Relaxed crystal structures

Pt6InSb (Fm-3m), relaxed in r2SCAN:
{"group": "Fm-3m", "cell": {"a": 8.056}, "sites": [["In", "4a", 0, 0, 0], ["Sb", "4b", 0.5, 0.5, 0.5], ["Pt", "24d", 0, 0.25, 0.25]]}

Pt3Ge (Pm-3m), relaxed in r2SCAN:
{"group": "Pm-3m", "cell": {"a": 3.933}, "sites": [["Ge", "1a", 0, 0, 0], ["Pt", "3c", 0, 0.5, 0.5]]}
